Relaxed structures: GaSb/In0.4375Al0.5625As0.75Sb0.25 on GaSb(001)

Each layer is strained to the substrate's lattice, and an alloy is one quasirandom cell.

A superlattice of the two layers (Al14As18Ga24In10Sb30), relaxed in r2SCAN:
96
Lattice="8.6394 0 0 0 8.6394 0 0 0 35.7501" pbc="T T T"
Ga 8.622 4.34 0.709
Ga 4.336 4.253 0.762
Ga 8.589 8.638 0.775
Ga 4.368 0.085 0.859
Sb 2.141 0.026 2.285
Sb 2.147 4.312 2.255
Sb 6.491 4.335 2.295
Sb 6.5 0.006 2.382
Ga 2.131 2.173 3.824
Ga 2.16 6.483 3.79
Ga 6.508 2.19 3.851
Ga 6.481 6.468 3.859
Sb 4.313 2.172 5.34
Sb 0.006 2.174 5.392
Sb 0.016 6.477 5.359
Sb 4.304 6.478 5.355
Ga 4.316 0.007 6.879
Ga 0.007 4.331 6.905
Ga 4.314 4.32 6.884
Ga 0.004 8.637 6.898
Sb 2.164 0.001 8.428
Sb 6.475 -0.001 8.423
Sb 2.165 4.323 8.421
Sb 6.476 4.324 8.416
Ga 2.161 2.17 9.949
Ga 6.478 2.168 9.952
Ga 2.163 6.472 9.952
Ga 6.476 6.474 9.956
Sb 0.005 2.175 11.48
Sb 4.314 2.175 11.482
Sb 0.004 6.466 11.483
Sb 4.314 6.463 11.484
Ga 0.015 0.003 12.984
Ga 0.002 4.317 13.045
Ga 4.317 4.32 13.045
Ga 4.303 8.638 12.977
Sb 6.474 0.002 14.461
Sb 2.164 8.635 14.53
Sb 2.161 4.32 14.597
Sb 6.478 4.311 14.58
Ga 6.482 6.532 16.03
Ga 2.174 2.131 16.099
Ga 6.464 2.099 16.051
Ga 2.157 6.504 16.11
Sb 8.616 2.034 17.574
Sb 4.341 2.055 17.628
Sb 4.359 6.572 17.589
Sb 8.6 6.577 17.596
In 4.453 4.33 19.229
In 8.509 4.289 19.169
Al 4.344 8.612 19.282
Al 8.612 8.638 19.274
As 2.154 8.566 20.567
As 6.481 0.01 20.663
Sb 2.135 4.393 20.745
As 6.51 4.3 20.874
Al 6.478 2.106 22.122
Al 6.562 6.526 22.056
Al 2.06 6.635 22.111
In 2.18 2.028 22.198
As 8.517 2.033 23.527
Sb 4.325 6.497 23.531
As 8.618 6.613 23.47
As 4.456 2.132 23.603
Al 8.595 0.004 24.915
In 8.611 4.32 24.9
Al 4.359 0.085 24.981
Al 4.353 4.219 24.979
As 2.147 0.05 26.174
As 2.249 4.248 26.305
As 6.489 8.58 26.272
As 6.392 4.354 26.408
Al 6.458 6.523 27.64
In 2.186 6.511 27.687
In 2.166 2.096 27.875
In 6.471 2.079 27.863
Sb 4.44 6.602 29.316
Sb 8.526 6.58 29.264
As 4.333 2.035 29.432
As 8.625 2.037 29.38
In 8.516 4.24 30.793
In 4.453 4.263 30.843
Al 4.357 0.073 30.931
Al 8.602 0.082 30.871
As 2.133 8.601 32.176
As 6.507 0.06 32.307
Sb 2.142 4.403 32.358
As 6.509 4.288 32.49
Al 6.581 6.533 33.646
Al 2.041 6.657 33.708
In 2.155 2.047 33.819
Al 6.497 2.131 33.776
Sb 4.329 6.538 35.097
As 8.613 6.539 35.1
As 4.436 2.126 35.195
As 8.531 2.135 35.206
